Relaxed surfaces of Mn5Co3 (Im-3m)

Miller indices refer to the conventional cell with roughly a = 5.8 Å. A slab's termination, or an adsorbate's site, needn't be the most stable one. Unless it was free, the lattice is the bulk crystal's, which may come from another functional.

A (110) slab (9 Co and 15 Mn atoms, net moment 44.2 μB), relaxed in r2SCAN+rVV10 with the first 8 atoms held:
24
Lattice="4.9999 0 0 -1.6666 4.7139 0 0 0 24.486" pbc="T T F"
Mn 0.833 1.178 11.222
Co 3.333 1.178 11.222
Co 0 3.535 11.222
Mn 2.5 3.535 11.222
Mn 0 0 13.264
Mn 2.5 0 13.264
Mn -0.833 2.357 13.264
Co 1.667 2.357 13.264
Mn 0.8 1.131 7.118
Mn 2.533 3.583 7.118
Co 3.339 1.175 7.165
Co -0.005 3.539 7.165
Co 0 0 9.188
Mn 2.5 0 9.177
Mn -0.833 2.357 9.177
Mn 1.667 2.357 9.159
Mn 0.849 1.2 15.345
Co 3.347 1.169 15.301
Co -0.014 3.545 15.301
Mn 2.484 3.513 15.345
Mn 2.5 0 17.27
Mn -0.833 2.357 17.27
Co 0 0 17.406
Mn 1.667 2.357 17.478

A (411) slab (24 Co and 40 Mn atoms, net moment 118.4 μB), relaxed in r2SCAN+rVV10 with the first 24 atoms held:
64
Lattice="8.1648 0 0 -4.0824 8.6601 0 0 0 24.486" pbc="T T F"
Co 2.041 0.962 10.542
Co 6.124 0.962 10.542
Mn 0 5.292 10.542
Mn 4.082 5.292 10.542
Mn 0 2.887 11.222
Co 4.082 2.887 11.222
Mn -2.041 7.217 11.222
Mn 2.041 7.217 11.222
Mn 0 0.481 11.903
Mn 4.082 0.481 11.903
Co -2.041 4.811 11.903
Co 2.041 4.811 11.903
Mn 2.041 2.406 12.583
Mn 6.124 2.406 12.583
Co 0 6.736 12.583
Mn 4.082 6.736 12.583
Co 2.041 0 13.264
Co 6.124 0 13.264
Mn 0 4.33 13.264
Mn 4.082 4.33 13.264
Co 0 1.924 13.944
Mn 4.082 1.924 13.944
Mn -2.041 6.254 13.944
Mn 2.041 6.254 13.944
Mn 0 2.196 6.69
Mn -1.912 4.388 7.118
Mn 1.912 4.388 7.118
Co 4.082 0.307 7.284
Mn 0 6.319 7.74
Co 2.204 1.949 7.849
Co 5.961 1.949 7.849
Mn 4.082 6.342 7.816
Mn 4.082 3.84 8.436
Mn -2.126 8.226 8.445
Mn 2.126 8.226 8.445
Co 0 3.898 8.505
Mn 0 1.389 9.101
Co -2.036 5.799 9.138
Co 2.036 5.799 9.138
Mn 4.082 1.471 9.284
Mn 0 7.71 9.826
Mn 2.054 3.377 9.852
Mn 6.111 3.377 9.852
Co 4.082 7.69 9.878
Co 2.028 3.837 14.638
Co 6.137 3.837 14.638
Mn 0 8.173 14.642
Mn 4.082 8.191 14.69
Mn 1.98 1.393 15.265
Mn 6.185 1.393 15.265
Mn 0 5.755 15.335
Co 4.082 5.769 15.292
Mn 0 3.302 16.001
Mn 4.082 3.42 15.971
Co -2.018 7.682 16.056
Co 2.018 7.682 16.056
Co 4.082 1.036 16.688
Mn -2.128 5.193 16.723
Mn 2.128 5.193 16.723
Mn 0 0.913 16.871
Co 2.189 2.553 17.264
Co 5.976 2.553 17.264
Mn 4.082 7.052 17.347
Mn 0 7.203 17.428

A (100) slab (12 Co and 20 Mn atoms, net moment 58.8 μB), relaxed in r2SCAN+rVV10 with the first 16 atoms held:
32
Lattice="5.7734 0 0 0 5.7734 0 0 0 24.3834" pbc="T T F"
Mn 1.443 1.443 10.027
Mn 4.33 1.443 10.027
Mn 1.443 4.33 10.027
Mn 4.33 4.33 10.027
Mn 0 0 11.47
Co 2.887 0 11.47
Co 0 2.887 11.47
Co 2.887 2.887 11.47
Mn 1.443 1.443 12.913
Mn 4.33 1.443 12.913
Mn 1.443 4.33 12.913
Mn 4.33 4.33 12.913
Co 0 0 14.357
Co 2.887 0 14.357
Co 0 2.887 14.357
Mn 2.887 2.887 14.357
Mn 1.401 1.401 7.096
Mn 4.373 1.401 7.096
Mn 1.401 4.373 7.096
Mn 4.373 4.373 7.096
Co 2.887 0 8.531
Co 0 2.887 8.531
Co 0 0 8.562
Mn 2.887 2.887 8.566
Mn 1.419 1.419 15.831
Mn 4.355 1.419 15.831
Mn 1.419 4.355 15.831
Mn 4.355 4.355 15.831
Co 2.887 2.887 17.113
Co 2.887 0 17.212
Co 0 2.887 17.212
Mn 0 0 17.428

A (431) slab (27 Co and 45 Mn atoms, net moment 134.7 μB), relaxed in r2SCAN+rVV10 with the first 32 atoms held:
72
Lattice="4.9999 0 0 1.6666 16.9964 0 0 0 23.9042" pbc="T T F"
Mn 0.833 2.615 9.971
Co 3.333 2.615 9.971
Mn 1.667 11.113 9.971
Mn 4.167 11.113 9.971
Co 1.667 0.327 10.537
Mn 4.167 0.327 10.537
Mn 2.5 8.825 10.537
Co 5 8.825 10.537
Mn 0.833 6.537 11.103
Mn 3.333 6.537 11.103
Co 1.667 15.035 11.103
Mn 4.167 15.035 11.103
Co 1.667 4.249 11.669
Mn 4.167 4.249 11.669
Mn 2.5 12.747 11.669
Co 5 12.747 11.669
Mn 2.5 1.961 12.235
Mn 5 1.961 12.235
Co 3.333 10.459 12.235
Mn 5.833 10.459 12.235
Co 1.667 8.171 12.801
Mn 4.167 8.171 12.801
Mn 2.5 16.67 12.801
Co 5 16.67 12.801
Mn 2.5 5.883 13.367
Co 5 5.883 13.367
Mn 3.333 14.382 13.367
Mn 5.833 14.382 13.367
Mn 0.833 3.595 13.934
Co 3.333 3.595 13.934
Co 1.667 12.094 13.934
Mn 4.167 12.094 13.934
Co 3.154 5.64 7.226
Mn 0.669 5.707 7.207
Co 1.577 14.034 7.221
Mn 4.076 13.985 7.151
Mn 1.593 3.308 7.599
Mn 2.513 11.8 7.675
Co 4.978 11.782 7.73
Mn 4.107 3.335 7.763
Co 4.983 0.986 8.235
Mn 5.781 9.388 8.234
Mn 2.475 1.027 8.325
Co 3.301 9.474 8.279
Co 1.696 7.198 8.836
Mn 5.03 15.712 8.765
Mn 4.167 7.208 8.881
Mn 2.513 15.672 8.898
Mn 2.432 4.884 9.391
Co 4.954 4.918 9.416
Co 3.318 13.4 9.414
Mn 5.808 13.411 9.411
Co 1.677 1.296 14.473
Mn 2.504 9.808 14.48
Mn 5.004 9.805 14.511
Mn 4.178 1.278 14.55
Mn 0.816 7.491 15.01
Mn 4.212 16.038 15.02
Co 3.287 7.516 15.082
Co 1.685 15.982 15.077
Mn 4.186 5.251 15.597
Co 5.008 13.741 15.611
Mn 1.69 5.232 15.715
Mn 2.5 13.71 15.701
Mn 2.559 2.862 16.137
Co 3.345 11.395 16.169
Mn 5.88 11.474 16.218
Co 5.068 2.906 16.253
Co 1.716 9.108 16.642
Mn 1.01 0.554 16.676
Mn 3.558 0.544 16.845
Mn 4.186 9.049 16.763

A (210) slab (24 Co and 40 Mn atoms, net moment 120 μB), relaxed in r2SCAN+rVV10 with the first 28 atoms held:
64
Lattice="5.7734 0 0 0 12.9097 0 0 0 24.6077" pbc="T T F"
Co 0 0 10.367
Co 2.887 0 10.367
Co 0 6.455 10.367
Mn 2.887 6.455 10.367
Mn 1.443 4.518 11.013
Mn 4.33 4.518 11.013
Mn 1.443 10.973 11.013
Mn 4.33 10.973 11.013
Mn 0 2.582 11.658
Co 2.887 2.582 11.658
Co 0 9.037 11.658
Co 2.887 9.037 11.658
Mn 1.443 0.645 12.304
Mn 4.33 0.645 12.304
Mn 1.443 7.1 12.304
Mn 4.33 7.1 12.304
Co 0 5.164 12.949
Co 2.887 5.164 12.949
Co 0 11.619 12.949
Mn 2.887 11.619 12.949
Mn 1.443 3.227 13.595
Mn 4.33 3.227 13.595
Mn 1.443 9.682 13.595
Mn 4.33 9.682 13.595
Co 0 1.291 14.24
Co 2.887 1.291 14.24
Mn 0 7.746 14.24
Co 2.887 7.746 14.24
Mn 1.431 3.42 7.167
Mn 4.342 3.42 7.167
Mn 2.887 1.36 7.636
Co 0 1.357 7.703
Co 0 7.927 7.854
Co 2.887 8.084 7.859
Mn 1.414 5.892 8.379
Mn 4.359 5.892 8.379
Mn 1.465 12.299 8.469
Mn 4.308 12.299 8.469
Co 2.887 3.951 9.047
Mn 0 10.294 9.001
Co 0 3.931 9.064
Co 2.887 10.251 9.059
Mn 1.465 1.952 9.664
Mn 4.308 1.952 9.664
Mn 1.421 8.392 9.78
Mn 4.352 8.392 9.78
Mn 1.448 5.781 14.888
Mn 4.325 5.781 14.888
Mn 1.406 12.286 14.871
Mn 4.368 12.286 14.871
Co 0 10.31 15.487
Co 0 3.805 15.553
Mn 2.887 3.81 15.553
Co 2.887 10.426 15.584
Mn 1.406 1.787 16.212
Mn 4.368 1.787 16.212
Mn 1.509 8.384 16.226
Mn 4.265 8.384 16.226
Co 2.887 12.557 16.742
Co 0 6.374 16.785
Co 2.887 6.409 16.788
Mn 0 12.465 17
Mn 1.367 4.499 17.478
Mn 4.406 4.499 17.478

A (431) slab (27 Co and 45 Mn atoms, net moment 134.9 μB), relaxed in r2SCAN+rVV10 with the first 32 atoms held:
72
Lattice="4.9999 0 0 1.6666 16.9964 0 0 0 25.0364" pbc="T T F"
Co 1.667 0.327 10.537
Mn 4.167 0.327 10.537
Mn 2.5 8.825 10.537
Co 5 8.825 10.537
Mn 0.833 6.537 11.103
Mn 3.333 6.537 11.103
Co 1.667 15.035 11.103
Mn 4.167 15.035 11.103
Co 1.667 4.249 11.669
Mn 4.167 4.249 11.669
Mn 2.5 12.747 11.669
Co 5 12.747 11.669
Mn 2.5 1.961 12.235
Mn 5 1.961 12.235
Co 3.333 10.459 12.235
Mn 5.833 10.459 12.235
Co 1.667 8.171 12.801
Mn 4.167 8.171 12.801
Mn 2.5 16.67 12.801
Co 5 16.67 12.801
Mn 2.5 5.883 13.367
Co 5 5.883 13.367
Mn 3.333 14.382 13.367
Mn 5.833 14.382 13.367
Mn 0.833 3.595 13.934
Co 3.333 3.595 13.934
Co 1.667 12.094 13.934
Mn 4.167 12.094 13.934
Co 1.667 1.307 14.5
Mn 4.167 1.307 14.5
Mn 2.5 9.806 14.5
Mn 5 9.806 14.5
Mn 4.066 13.991 7.148
Co 1.562 14.044 7.213
Mn 2.508 11.803 7.665
Co 4.966 11.792 7.732
Mn 2.37 1.134 8.315
Mn 5.789 9.427 8.257
Co 3.331 9.481 8.295
Co 4.861 1.033 8.353
Mn 5.004 15.751 8.748
Mn 4.194 7.231 8.813
Co 1.663 7.199 8.864
Mn 2.493 15.697 8.883
Mn 2.452 4.812 9.369
Co 4.971 4.891 9.42
Co 3.306 13.41 9.408
Mn 5.797 13.425 9.406
Mn 1.652 11.113 9.945
Mn 0.857 2.621 10.005
Co 3.383 2.619 9.966
Mn 4.154 11.111 9.966
Mn 0.817 7.509 15.022
Co 3.288 7.528 15.093
Co 1.707 15.987 15.069
Mn 4.212 16.029 15.105
Mn 4.171 5.26 15.587
Co 5.024 13.706 15.615
Mn 1.67 5.265 15.715
Mn 2.528 13.681 15.689
Mn 2.511 2.912 16.126
Co 5.011 2.944 16.232
Co 3.356 11.386 16.225
Mn 5.885 11.445 16.164
Mn 0.871 0.608 16.696
Co 1.714 9.157 16.657
Mn 4.201 9.122 16.802
Mn 3.382 0.65 16.874
Mn 5.914 15.273 17.275
Co 3.424 15.308 17.401
Mn 4.359 12.958 17.822
Mn 1.907 12.965 17.981

A (321) slab (21 Co and 35 Mn atoms, net moment 105 μB), relaxed in r2SCAN+rVV10 with the first 20 atoms held:
56
Lattice="4.9999 0 0 -1.6666 12.4719 0 0 0 25.081" pbc="T T F"
Mn 0 2.673 10.998
Mn 2.5 2.673 10.998
Mn -0.833 8.909 10.998
Co 1.667 8.909 10.998
Mn 0.833 0.445 11.769
Co 3.333 0.445 11.769
Co 0 6.681 11.769
Mn 2.5 6.681 11.769
Mn 0.833 4.454 12.541
Co 3.333 4.454 12.541
Mn 0 10.69 12.541
Mn 2.5 10.69 12.541
Co 1.667 2.227 13.312
Mn 4.167 2.227 13.312
Mn 0.833 8.463 13.312
Co 3.333 8.463 13.312
Co 0 0 14.084
Mn 2.5 0 14.084
Mn -0.833 6.236 14.084
Mn 1.667 6.236 14.084
Co -0.189 1.429 7.203
Mn 2.326 1.504 7.183
Mn 1.593 11.615 7.77
Mn 2.356 5.213 7.882
Co -0.154 5.297 7.971
Mn -0.898 11.653 7.954
Co -0.023 9.348 8.63
Mn 0.825 3.133 8.725
Co 3.358 3.137 8.665
Mn 2.473 9.404 8.727
Mn 4.094 0.872 9.437
Mn 3.362 7.128 9.36
Co 1.617 0.911 9.455
Mn 0.846 7.111 9.499
Co 1.653 4.904 10.226
Mn 4.137 4.917 10.243
Mn 0.829 11.142 10.169
Co 3.328 11.143 10.226
Co 1.662 10.244 14.834
Co 0.013 4.01 14.859
Mn 2.514 4.013 14.877
Mn -0.839 10.226 14.902
Mn 0.857 1.775 15.612
Mn 3.358 1.773 15.643
Mn 2.528 8.058 15.595
Co 0.005 7.998 15.672
Co 3.356 5.819 16.383
Co 0.004 12.006 16.445
Mn 2.529 11.974 16.35
Mn 0.843 5.773 16.467
Mn 0.991 9.809 17.123
Co 1.693 3.514 17.157
Mn 4.225 3.604 17.191
Mn 3.536 9.749 17.261
Co 0.076 1.281 17.83
Mn 2.55 1.241 17.961

A (321) slab (21 Co and 35 Mn atoms, net moment 104.3 μB), relaxed in r2SCAN+rVV10 with the first 24 atoms held:
56
Lattice="4.9999 0 0 -1.6666 12.4719 0 0 0 24.3095" pbc="T T F"
Mn 1.667 3.563 10.226
Mn 4.167 3.563 10.226
Mn 0.833 9.799 10.226
Co 3.333 9.799 10.226
Co 0 1.336 10.998
Mn 2.5 1.336 10.998
Mn -0.833 7.572 10.998
Co 1.667 7.572 10.998
Co 0 5.345 11.769
Mn 2.5 5.345 11.769
Mn -0.833 11.581 11.769
Mn 1.667 11.581 11.769
Mn 0.833 3.118 12.541
Co 3.333 3.118 12.541
Co 0 9.354 12.541
Mn 2.5 9.354 12.541
Co 1.667 0.891 13.312
Mn 4.167 0.891 13.312
Mn 0.833 7.127 13.312
Mn 3.333 7.127 13.312
Co 1.667 4.9 14.084
Mn 4.167 4.9 14.084
Mn 0.833 11.136 14.084
Co 3.333 11.136 14.084
Mn 4.781 0.109 7.045
Mn 2.33 0.101 7.216
Mn 4.077 6.134 7.158
Co 1.577 6.213 7.216
Mn 2.489 3.986 7.838
Co -0.027 3.987 7.938
Mn -0.893 10.326 7.95
Co 1.607 10.265 7.854
Mn 0.016 8.04 8.596
Mn 0.788 1.754 8.732
Co 3.317 1.804 8.671
Mn 2.504 8.006 8.737
Mn 0.802 5.796 9.448
Mn 2.49 12.045 9.396
Co 3.309 5.78 9.454
Co -0.009 12.035 9.476
Mn 2.51 2.675 14.848
Mn 0.012 2.684 14.879
Mn -0.767 8.939 14.88
Co 1.719 8.905 14.857
Mn 0.824 0.411 15.577
Co -0.024 6.668 15.64
Mn 2.503 6.66 15.605
Co 3.298 0.445 15.658
Co 3.386 4.424 16.395
Mn 0.9 4.529 16.449
Mn 2.554 10.693 16.371
Mn 0.067 10.702 16.508
Co 1.725 2.167 17.067
Mn 0.984 8.326 17.115
Co 3.502 8.407 17.1
Mn 4.199 2.131 17.187

A (211) slab (15 Co and 25 Mn atoms, net moment 73.8 μB), relaxed in r2SCAN+rVV10:
40
Lattice="4.9999 0 0 0 8.1648 0 0 0 26.0649" pbc="T T F"
Mn 2.384 6.021 7.199
Co 4.864 6.117 7.192
Mn 3.277 0.076 8.191
Mn 0.79 4.059 8.245
Co 3.264 4.045 8.344
Mn 0.782 8.159 8.364
Co 1.709 2.066 9.449
Co 1.602 6.114 9.497
Mn 4.091 6.158 9.463
Mn 4.173 2.01 9.551
Mn 2.504 0.011 10.627
Co 0.001 0 10.682
Mn 2.497 4.089 10.678
Mn 4.996 4.095 10.654
Mn 0.839 2.055 11.847
Co 3.322 6.138 11.846
Co 3.329 2.045 11.86
Mn 0.821 6.128 11.862
Mn 1.667 0.007 13.032
Mn 4.167 0.002 13.032
Co 1.667 4.092 13.032
Mn 4.167 4.094 13.032
Co 0.004 2.045 14.205
Mn 2.494 2.055 14.218
Co 0.011 6.138 14.219
Mn 2.512 6.128 14.202
Mn 0.829 0.011 15.438
Co 3.332 0 15.383
Mn 0.836 4.089 15.387
Mn 3.337 4.095 15.411
Mn 4.16 2.01 16.514
Co 1.624 2.066 16.616
Co 1.731 6.114 16.567
Mn 4.242 6.158 16.601
Co 0.07 4.045 17.721
Mn 2.552 8.159 17.7
Mn 2.543 4.059 17.82
Mn 0.056 0.076 17.874
Mn 0.949 6.021 18.866
Co 3.47 6.117 18.873

A (210) slab (24 Co and 40 Mn atoms, net moment 120.5 μB), relaxed in r2SCAN+rVV10 with the first 32 atoms held:
64
Lattice="5.7734 0 0 0 12.9097 0 0 0 25.2532" pbc="T T F"
Co 0 0 10.367
Co 2.887 0 10.367
Co 0 6.455 10.367
Mn 2.887 6.455 10.367
Mn 1.443 4.518 11.013
Mn 4.33 4.518 11.013
Mn 1.443 10.973 11.013
Mn 4.33 10.973 11.013
Mn 0 2.582 11.658
Co 2.887 2.582 11.658
Co 0 9.037 11.658
Co 2.887 9.037 11.658
Mn 1.443 0.645 12.304
Mn 4.33 0.645 12.304
Mn 1.443 7.1 12.304
Mn 4.33 7.1 12.304
Co 0 5.164 12.949
Co 2.887 5.164 12.949
Co 0 11.619 12.949
Mn 2.887 11.619 12.949
Mn 1.443 3.227 13.595
Mn 4.33 3.227 13.595
Mn 1.443 9.682 13.595
Mn 4.33 9.682 13.595
Co 0 1.291 14.24
Co 2.887 1.291 14.24
Mn 0 7.746 14.24
Co 2.887 7.746 14.24
Mn 1.443 5.809 14.886
Mn 4.33 5.809 14.886
Mn 1.443 12.264 14.886
Mn 4.33 12.264 14.886
Mn 1.432 3.414 7.159
Mn 4.341 3.414 7.159
Mn 2.887 1.356 7.629
Co 0 1.367 7.696
Mn 1.395 5.867 8.397
Mn 4.378 5.867 8.397
Mn 1.449 12.331 8.486
Mn 4.324 12.331 8.486
Co 2.887 3.955 9.036
Mn 0 10.339 8.994
Co 2.887 10.333 9.049
Co 0 3.92 9.059
Mn 1.468 1.953 9.666
Mn 4.305 1.953 9.666
Mn 1.407 8.393 9.758
Mn 4.366 8.393 9.758
Co 0 3.848 15.516
Co 0 10.368 15.545
Co 2.887 10.412 15.541
Mn 2.887 3.815 15.555
Mn 1.379 1.854 16.141
Mn 4.395 1.854 16.141
Mn 1.489 8.399 16.204
Mn 4.284 8.399 16.204
Co 0 6.391 16.82
Co 2.887 6.38 16.828
Co 2.887 12.877 16.803
Mn 0 12.713 16.986
Mn 1.397 4.397 17.509
Mn 4.376 4.397 17.509
Co 2.887 2.204 17.951
Co 0 2.47 18.005

A (310) slab (18 Co and 30 Mn atoms, net moment 90.4 μB), relaxed in r2SCAN+rVV10 with the first 16 atoms held:
48
Lattice="5.7734 0 0 -2.8867 9.1285 0 0 0 24.3214" pbc="T T F"
Co 0 1.826 10.791
Mn 2.887 1.826 10.791
Mn -1.443 6.39 10.791
Mn 1.443 6.39 10.791
Mn 1.443 0 11.704
Mn 4.33 0 11.704
Co 0 4.564 11.704
Co 2.887 4.564 11.704
Mn 1.443 2.739 12.617
Mn 4.33 2.739 12.617
Co 0 7.303 12.617
Mn 2.887 7.303 12.617
Co 0 0.913 13.53
Co 2.887 0.913 13.53
Mn -1.443 5.477 13.53
Mn 1.443 5.477 13.53
Mn 0 0.409 6.91
Mn 1.505 4.538 7.113
Mn 4.268 4.538 7.113
Co 2.887 0.39 7.169
Co 2.887 2.63 7.998
Mn -1.484 7.434 7.991
Mn 1.484 7.434 7.991
Co 0 2.759 8.082
Mn 0 5.521 8.927
Co 2.887 5.516 8.908
Mn 1.39 0.899 8.983
Mn 4.383 0.899 8.983
Mn 1.442 3.667 9.87
Mn 4.332 3.667 9.87
Co 0 8.226 9.851
Co 2.887 8.212 9.892
Co 2.887 3.652 14.449
Mn 0 3.644 14.466
Mn -1.428 8.229 14.495
Mn 1.428 8.229 14.495
Mn 1.469 1.808 15.316
Mn 4.304 1.808 15.316
Co 0 6.351 15.406
Co 2.887 6.357 15.378
Co 0 0.06 16.336
Mn 1.474 4.521 16.338
Mn 4.299 4.521 16.338
Mn 2.887 0.023 16.416
Co 2.887 2.576 17.145
Co 0 2.409 17.157
Mn -1.476 7.174 17.187
Mn 1.476 7.174 17.187
